Relaxed structures: Pm-3m NbO(110) on Pm-3m LaAlO3(110)

3 cells of NbO(110) on 4 of LaAlO3(110), with [1-11] along [001]; the film is strained by +3.6% and +3.6% in the plane and −2.7% along its normal. The learned potential PET-MAD placed the film on the substrate, for up to three pairs of terminations. DFT then relaxed up to 6 Å on each side of the interface, with the rest of the substrate held and the rest of the film rigid, and the same atoms of each slab alone.

The interface (28 Al, 28 La, 36 Nb and 120 O atoms), relaxed in r2SCAN+rVV10:
212
Lattice="7.5497 0 0 0 10.6769 0 0 0 44.8" pbc="T T F"
O 1.888 4.324 6.927
O 5.663 4.324 6.927
O 1.888 9.662 6.927
O 5.663 9.662 6.927
O 0.001 2.528 7.828
O 3.776 2.528 7.828
O 0.001 7.867 7.828
O 3.776 7.867 7.828
La 0.001 5.275 7.892
La 3.776 5.275 7.892
La 0.001 10.613 7.892
La 3.776 10.613 7.892
Al 1.889 2.824 8.001
Al 5.664 2.824 8.001
Al 1.889 8.163 8.001
Al 5.664 8.163 8.001
O 1.889 1.278 9.136
O 5.664 1.278 9.136
O 1.889 6.617 9.136
O 5.664 6.617 9.136
O 1.887 3.895 9.454
O 5.662 3.895 9.454
O 1.887 9.234 9.454
O 5.662 9.234 9.454
O 0 0.019 10.612
Al 1.888 0.003 10.611
O 3.775 0.019 10.612
Al 5.663 0.003 10.611
La 3.773 2.647 10.637
La 7.548 2.647 10.637
Al 1.888 5.342 10.611
Al 5.663 5.342 10.611
O 0 5.357 10.612
O 3.775 5.357 10.612
La 3.773 7.986 10.637
La 7.548 7.986 10.637
O 1.888 1.38 11.905
O 5.663 1.38 11.905
O 1.888 6.718 11.905
O 5.663 6.718 11.905
O 1.89 4.064 12.02
O 5.664 4.064 12.02
O 1.89 9.403 12.02
O 5.664 9.403 12.02
La 0 0 13.288
La 3.775 0 13.288
O 0 2.669 13.288
Al 1.887 2.669 13.288
O 3.775 2.669 13.288
Al 5.662 2.669 13.288
La 0 5.338 13.288
La 3.775 5.338 13.288
O 0 8.008 13.288
Al 1.887 8.008 13.288
O 3.775 8.008 13.288
Al 5.662 8.008 13.288
O 1.887 1.335 14.622
O 5.662 1.335 14.622
O 1.887 4.004 14.622
O 5.662 4.004 14.622
O 1.887 6.673 14.622
O 5.662 6.673 14.622
O 1.887 9.342 14.622
O 5.662 9.342 14.622
O 0 0 15.957
Al 1.887 0 15.957
O 3.775 0 15.957
Al 5.662 0 15.957
La 0 2.669 15.957
La 3.775 2.669 15.957
O 0 5.338 15.957
Al 1.887 5.338 15.957
O 3.775 5.338 15.957
Al 5.662 5.338 15.957
La 0 8.008 15.957
La 3.775 8.008 15.957
O 1.887 1.335 17.291
O 5.662 1.335 17.291
O 1.887 4.004 17.291
O 5.662 4.004 17.291
O 1.887 6.673 17.291
O 5.662 6.673 17.291
O 1.887 9.342 17.291
O 5.662 9.342 17.291
La 0 0 18.626
La 3.775 0 18.626
O 0 2.669 18.626
Al 1.887 2.669 18.626
O 3.775 2.669 18.626
Al 5.662 2.669 18.626
La 0 5.338 18.626
La 3.775 5.338 18.626
O 0 8.008 18.626
Al 1.887 8.008 18.626
O 3.775 8.008 18.626
Al 5.662 8.008 18.626
O 1.878 1.278 19.898
O 5.645 4.105 19.858
O 5.637 9.41 19.901
O 1.897 3.99 19.959
O 1.894 6.667 19.972
O 5.658 6.752 20.035
O 1.916 9.299 20.037
O 5.68 1.404 20.061
La 3.762 2.671 21.249
Al 1.883 0.014 21.326
O 3.786 0.054 21.335
La 0.032 2.63 21.26
Al 1.888 5.348 21.29
Al 5.66 5.335 21.302
O 0.008 5.368 21.277
O 3.768 5.366 21.315
La 3.791 7.992 21.299
La 7.535 8.006 21.315
Al 5.667 10.639 21.343
O 7.544 10.613 21.305
O 5.744 3.835 22.392
O 1.835 1.448 22.482
O 5.601 9.157 22.498
O 1.856 4.028 22.59
O 1.845 6.7 22.739
O 5.687 6.561 22.773
O 1.971 9.473 22.802
O 5.733 1.142 22.899
O 3.821 2.593 23.802
Al 1.94 2.664 23.864
Al 5.655 2.778 23.854
La 0.026 5.227 23.923
La 3.742 0.07 24.033
O 7.498 2.653 24.047
Al 5.733 8.037 23.986
O 0.06 8.081 23.978
Al 1.861 8.121 23.988
La 3.633 5.29 24.073
O 3.677 7.842 24.152
La 7.463 10.655 24.209
O 5.524 4.288 24.89
O 1.854 1.225 25.084
O 5.462 9.545 25.065
O 1.85 4.007 25.174
O 5.698 7.004 25.494
O 2.06 9.012 25.75
Nb 3.993 8.174 26.311
Nb 0.892 2.425 26.378
Nb 5.855 5.386 26.569
O 7.09 3.735 26.748
Nb 1.252 9.177 27.702
O 2.188 2.416 27.842
O 4.858 9.223 27.809
Nb 6.139 2.319 27.931
Nb 3.59 5.913 27.896
O 7.124 6.042 27.954
O 4.721 1.319 29.042
Nb 0.945 1.28 29.088
O 2.171 4.905 29.118
Nb 3.459 8.49 29.133
O 7.324 8.52 29.088
Nb 6.074 10.234 29.134
O 2.3 10.294 29.093
Nb 3.508 3.161 29.188
Nb 0.986 6.735 29.211
Nb 6 4.941 29.305
O 7.273 3.17 29.356
O 4.763 6.744 29.363
Nb 3.571 0.511 30.626
O 7.331 0.464 30.665
Nb 1.03 4.089 30.671
O 4.754 4.061 30.712
O 2.278 7.633 30.685
Nb 6.089 7.661 30.668
Nb 1.068 1.405 32.083
O 4.815 1.389 32.101
Nb 3.537 3.146 32.099
O 7.319 3.16 32.098
O 2.299 4.948 32.101
Nb 6.101 4.964 32.083
Nb 1.021 6.705 32.099
O 4.803 6.719 32.098
Nb 3.584 8.523 32.083
O 7.332 8.507 32.101
O 2.286 10.278 32.098
Nb 6.054 10.264 32.099
Nb 6.077 2.338 33.548
Nb 3.561 5.897 33.548
Nb 1.044 9.456 33.548
O 2.242 2.258 33.565
O 7.275 5.817 33.565
O 4.759 9.376 33.565
O 4.766 1.352 34.847
O 2.249 4.911 34.847
O 7.282 8.47 34.847
Nb 3.501 3.125 35
Nb 0.985 6.684 35
Nb 6.018 10.243 35
Nb 0.949 1.315 35.101
Nb 5.983 4.874 35.101
Nb 3.466 8.433 35.101
O 7.211 3.078 35.209
O 4.694 6.637 35.209
O 2.178 10.196 35.209
Nb 3.63 0.572 36.253
Nb 1.113 4.131 36.253
Nb 6.146 7.69 36.253
O 7.249 0.442 36.485
O 4.732 4.001 36.485
O 2.216 7.56 36.485
Nb 3.405 3.051 37.582
Nb 0.889 6.61 37.582
Nb 5.922 10.169 37.582
O 4.47 1.149 37.975
O 1.953 4.708 37.975
O 6.987 8.267 37.975

The strained slab of Pm-3m NbO(110) alone (36 Nb and 36 O atoms), relaxed in r2SCAN+rVV10:
72
Lattice="7.5497 0 0 0 10.6769 0 0 0 25.6" pbc="T T F"
O 1.424 0.307 6.797
O 7.083 3.573 6.934
O 4.717 6.722 6.923
Nb 0.971 2.087 7.334
Nb 6.178 5.392 7.369
Nb 3.58 8.574 7.493
O 2.387 2.861 8.48
O 7.471 6.321 8.493
O 4.93 9.735 8.455
Nb 1.256 10.065 8.557
Nb 6.299 2.885 8.726
Nb 3.875 6.375 8.768
O 4.906 1.823 9.786
O 2.405 5.435 9.842
Nb 1.252 7.296 9.806
O 7.487 8.971 9.777
Nb 6.189 0.049 9.86
Nb 1.149 1.906 9.93
Nb 3.67 3.628 9.902
O 2.477 0.158 9.992
Nb 6.253 5.425 9.98
Nb 3.674 9.063 9.971
O 7.523 3.711 10.088
O 5.055 7.253 10.102
O 7.516 1.031 11.424
Nb 3.778 1.091 11.425
O 5.001 4.594 11.435
O 2.486 8.159 11.442
Nb 6.323 8.219 11.434
Nb 1.288 4.632 11.457
Nb 1.305 1.952 12.843
Nb 6.338 5.511 12.843
Nb 3.822 9.07 12.843
O 2.523 0.148 12.858
Nb 6.291 0.134 12.859
O 5.053 1.936 12.861
O 0.007 3.707 12.858
Nb 3.775 3.693 12.859
O 2.536 5.495 12.861
Nb 1.258 7.252 12.859
O 5.04 7.266 12.858
O 0.019 9.054 12.861
O 2.479 2.805 14.325
Nb 6.315 2.885 14.308
Nb 3.798 6.444 14.308
O 7.513 6.364 14.325
O 4.996 9.923 14.325
Nb 1.282 10.003 14.308
O 5.003 1.899 15.607
O 2.486 5.458 15.607
O 7.519 9.017 15.607
Nb 6.255 0.113 15.76
Nb 3.738 3.672 15.76
Nb 1.222 7.231 15.76
Nb 1.187 1.863 15.861
Nb 6.22 5.421 15.861
Nb 3.703 8.98 15.861
O 2.415 0.066 15.969
O 7.448 3.625 15.969
O 4.931 7.184 15.969
Nb 3.867 1.119 17.012
Nb 1.351 4.678 17.012
Nb 6.384 8.237 17.012
O 7.486 0.99 17.245
O 4.969 4.548 17.245
O 2.453 8.107 17.245
Nb 6.159 0.039 18.342
Nb 3.643 3.598 18.342
Nb 1.126 7.157 18.342
O 4.707 1.696 18.735
O 2.191 5.255 18.735
O 7.224 8.814 18.735
